Relaxed structures: Fm-3m Ag(110) on P63/mmc LiO(10-10)

6 cells of Ag(110) on 3 of LiO(10-10), with [001] along [1-21-3]; the film is strained by +3.0% and −3.5% in the plane and +0.7% along its normal. The learned potential PET-MAD placed the film on the substrate, for up to three pairs of terminations. DFT then relaxed up to 6 Å on each side of the interface, with the rest of the substrate held and the rest of the film rigid, and the same atoms of each slab alone.

The interface (Ag48Li72O72), relaxed in r2SCAN+rVV10:
192
Lattice="3.1005 7.5624 0 -9.3014 0 0 0 0 43.2" pbc="T T F"
Li -4.641 5.667 7.553
Li -1.54 5.667 7.553
Li 1.56 5.667 7.553
O -6.191 4.896 8.274
O -3.091 4.896 8.274
O 0.01 4.896 8.274
O -6.191 6.44 8.268
O -3.09 6.44 8.268
O 0.01 6.44 8.268
Li -7.753 0.038 9.24
Li -4.652 0.038 9.24
Li -1.552 0.038 9.24
Li -7.757 3.739 9.246
Li -4.657 3.739 9.246
Li -1.556 3.739 9.246
O -6.2 1.125 9.989
O -3.1 1.125 9.989
O 0.001 1.125 9.989
O -6.201 2.65 9.988
O -3.101 2.65 9.988
O 0 2.65 9.988
Li -6.198 5.669 10.058
Li -3.098 5.669 10.058
Li 0.003 5.669 10.058
Li -7.75 1.89 10.887
Li -4.65 1.89 10.887
Li -1.549 1.89 10.887
O -4.648 4.907 10.931
O -1.548 4.907 10.931
O 1.553 4.907 10.931
O -4.649 6.433 10.928
O -1.548 6.433 10.928
O 1.552 6.433 10.928
Li -6.2 0.026 11.812
Li -3.1 0.026 11.812
Li 0.001 0.026 11.812
Li -6.204 3.757 11.817
Li -3.103 3.757 11.817
Li -0.003 3.757 11.817
O -7.751 1.121 12.701
O -4.651 1.121 12.701
O -1.55 1.121 12.701
O -7.751 2.66 12.701
O -4.651 2.66 12.701
O -1.55 2.66 12.701
Li -4.651 5.672 12.701
Li -1.55 5.672 12.701
Li 1.55 5.672 12.701
Li -6.201 1.891 13.596
Li -3.1 1.891 13.596
Li 0 1.891 13.596
O -6.201 4.902 13.596
O -3.1 4.902 13.596
O 0 4.902 13.596
O -6.201 6.441 13.596
O -3.1 6.441 13.596
O 0 6.441 13.596
Li -7.751 0 14.491
Li -4.651 0 14.491
Li -1.55 0 14.491
Li -4.651 3.781 14.491
Li -1.55 3.781 14.491
Li 1.55 3.781 14.491
O -6.201 1.121 15.386
O -3.1 1.121 15.386
O 0 1.121 15.386
O -6.201 2.66 15.386
O -3.1 2.66 15.386
O 0 2.66 15.386
Li -6.201 5.672 15.386
Li -3.1 5.672 15.386
Li 0 5.672 15.386
Li -7.751 1.891 16.281
Li -4.651 1.891 16.281
Li -1.55 1.891 16.281
O -4.651 4.902 16.281
O -1.55 4.902 16.281
O 1.55 4.902 16.281
O -4.651 6.441 16.281
O -1.55 6.441 16.281
O 1.55 6.441 16.281
Li -6.201 0 17.176
Li -3.1 0 17.176
Li 0 0 17.176
Li -6.201 3.781 17.176
Li -3.1 3.781 17.176
Li 0 3.781 17.176
O -7.751 1.121 18.071
O -4.651 1.121 18.071
O -1.55 1.121 18.071
O -7.751 2.66 18.071
O -4.651 2.66 18.071
O -1.55 2.66 18.071
Li -4.651 5.672 18.071
Li -1.55 5.672 18.071
Li 1.55 5.672 18.071
O -6.187 4.905 18.934
O -0.016 4.907 18.943
O -6.214 6.435 18.936
O -3.088 6.435 18.949
Li -6.211 1.892 18.974
Li -3.101 1.891 18.973
Li 0.009 1.887 18.972
O -3.096 4.905 18.971
O -0.006 6.437 18.966
Li 1.549 3.785 19.847
Li -4.653 7.546 19.84
Li -4.666 3.793 19.881
Li -1.531 3.792 19.856
Li -1.574 7.554 19.855
Li 1.56 7.551 19.876
Li -6.201 5.671 20.696
Li -3.084 5.676 20.732
Li -0.026 5.668 20.72
O -6.248 1.107 20.766
O -3.094 1.125 20.789
O 0.028 1.126 20.775
O -6.248 2.639 20.799
O -3.117 2.652 20.789
O 0.047 2.658 20.781
O 1.547 4.986 21.502
O -4.655 6.349 21.526
Li -4.717 1.875 21.632
Li -1.494 1.906 21.627
Li -7.759 1.839 21.741
O -4.658 4.847 21.676
O -1.515 4.913 21.701
O -1.588 6.427 21.7
O 1.546 6.484 21.673
Li -3.051 3.924 22.39
Li -0.056 7.412 22.382
Li -6.346 4.024 22.52
Li 0.161 4.041 22.528
Li -6.085 7.36 22.505
Li -3.265 7.352 22.523
O -4.726 1.047 23.385
O -1.495 2.723 23.381
O -1.455 1.188 23.517
O -4.758 2.58 23.529
O -7.812 0.588 23.599
O -7.72 3.37 23.733
Li -3.108 1.867 23.777
Li -6.51 1.839 23.973
Li 0.292 2.048 23.952
Ag -5.268 7.481 25.546
Ag -6.975 3.984 25.611
Ag -0.211 5.106 25.596
Ag -2.726 6.328 25.613
Ag -1.657 1.204 25.799
Ag -4.423 2.707 25.798
Ag -3.825 0.053 27.03
Ag -2.236 3.838 27.023
Ag -6.416 1.293 27.076
Ag 0.354 2.589 27.076
Ag -4.845 5.144 27.061
Ag 1.886 6.34 27.061
Ag -8.474 0.061 28.474
Ag -1.746 1.333 28.531
Ag -4.323 2.571 28.529
Ag -6.891 3.843 28.485
Ag -0.184 5.1 28.497
Ag -2.778 6.36 28.506
Ag -3.806 0.049 29.948
Ag -2.262 3.855 29.946
Ag -6.4 1.314 29.959
Ag 0.331 2.588 29.958
Ag -4.845 5.109 29.963
Ag 1.877 6.358 29.962
Ag -8.461 0.061 31.404
Ag -1.743 1.322 31.404
Ag -4.327 2.582 31.404
Ag -6.91 3.843 31.404
Ag -0.193 5.103 31.404
Ag -2.776 6.363 31.404
Ag -3.81 0.06 32.838
Ag -6.394 1.321 32.838
Ag 0.324 2.581 32.838
Ag -2.26 3.841 32.838
Ag -4.844 5.102 32.838
Ag 1.874 6.362 32.838
Ag -8.46 0.058 34.338
Ag -1.742 1.319 34.338
Ag -4.326 2.579 34.338
Ag -6.91 3.839 34.338
Ag -0.192 5.1 34.338
Ag -2.776 6.36 34.338
Ag -3.812 0.058 35.681
Ag -6.396 1.319 35.681
Ag 0.322 2.579 35.681
Ag -2.262 3.84 35.681
Ag -4.845 5.1 35.681
Ag 1.872 6.36 35.681

The strained slab of Fm-3m Ag(110) alone (Ag48), relaxed in r2SCAN+rVV10:
48
Lattice="3.1005 7.5624 0 -9.3014 0 0 0 0 23.04" pbc="T T F"
Ag -8.478 0.054 6.515
Ag -1.76 1.314 6.515
Ag -4.344 2.574 6.515
Ag -6.928 3.835 6.515
Ag -0.21 5.095 6.515
Ag -2.794 6.356 6.515
Ag -3.825 0.053 7.859
Ag -6.409 1.314 7.859
Ag 0.309 2.574 7.859
Ag -2.275 3.835 7.859
Ag -4.859 5.095 7.859
Ag 1.859 6.355 7.859
Ag -8.476 0.053 9.357
Ag -1.758 1.314 9.357
Ag -4.342 2.574 9.357
Ag -6.926 3.835 9.357
Ag -0.208 5.095 9.357
Ag -2.792 6.356 9.357
Ag -3.825 0.054 10.791
Ag -6.409 1.314 10.791
Ag 0.309 2.575 10.791
Ag -2.275 3.835 10.791
Ag -4.859 5.096 10.791
Ag 1.859 6.356 10.791
Ag -8.476 0.054 12.248
Ag -1.758 1.315 12.248
Ag -4.342 2.575 12.248
Ag -6.926 3.835 12.248
Ag -0.208 5.096 12.248
Ag -2.792 6.356 12.248
Ag -3.826 0.053 13.682
Ag -6.41 1.313 13.682
Ag 0.308 2.574 13.682
Ag -2.276 3.834 13.682
Ag -4.859 5.094 13.682
Ag 1.858 6.355 13.682
Ag -8.476 0.051 15.182
Ag -1.758 1.311 15.182
Ag -4.342 2.572 15.182
Ag -6.926 3.832 15.182
Ag -0.208 5.093 15.182
Ag -2.791 6.353 15.182
Ag -3.827 0.051 16.525
Ag -6.411 1.312 16.525
Ag 0.306 2.572 16.525
Ag -2.277 3.832 16.525
Ag -4.861 5.093 16.525
Ag 1.857 6.353 16.525
